Relaxed structures from a DFT study of gaseous HfF(OH)2; name: fluorodihydroxohafnium

They can include metastable forms and fragments. An ion may have rearranged or come apart. Learned potentials proposed many of the starting structures.

The neutral form of HfF(OH)2 (1 F, 2 H, 1 Hf and 2 O atoms, doublet), relaxed in ωB97X-D3(BJ):
6
pbc="F F F"
Hf -0.07 -0.457 0.112
F -0.361 -2.31 0.558
O 1.033 -0.036 -1.408
H 1.56 0.27 -2.138
O -0.898 0.898 1.199
H -1.265 1.634 1.677

The cation of HfF(OH)2 (1 F, 2 H, 1 Hf and 2 O atoms, charge +1, singlet), relaxed in ωB97X-D3(BJ):
6
pbc="F F F"
Hf -0.164 -0.511 -0.493
F 1.325 -1.601 -0.812
O -0.767 -0.671 1.264
H -0.928 -0.634 2.21
O 0.139 1.249 -1.03
H 0.395 2.168 -1.139

The anion of HfF(OH)2 (1 F, 2 H, 1 Hf and 2 O atoms, charge -1, singlet), relaxed in ωB97X-D3(BJ):
6
pbc="F F F"
Hf 0.027 -0.409 0.162
F 0.245 -2.197 0.935
O 0.471 -0.148 -1.762
H 1.301 0.338 -1.877
O -1.245 0.851 1.032
H -0.799 1.565 1.51
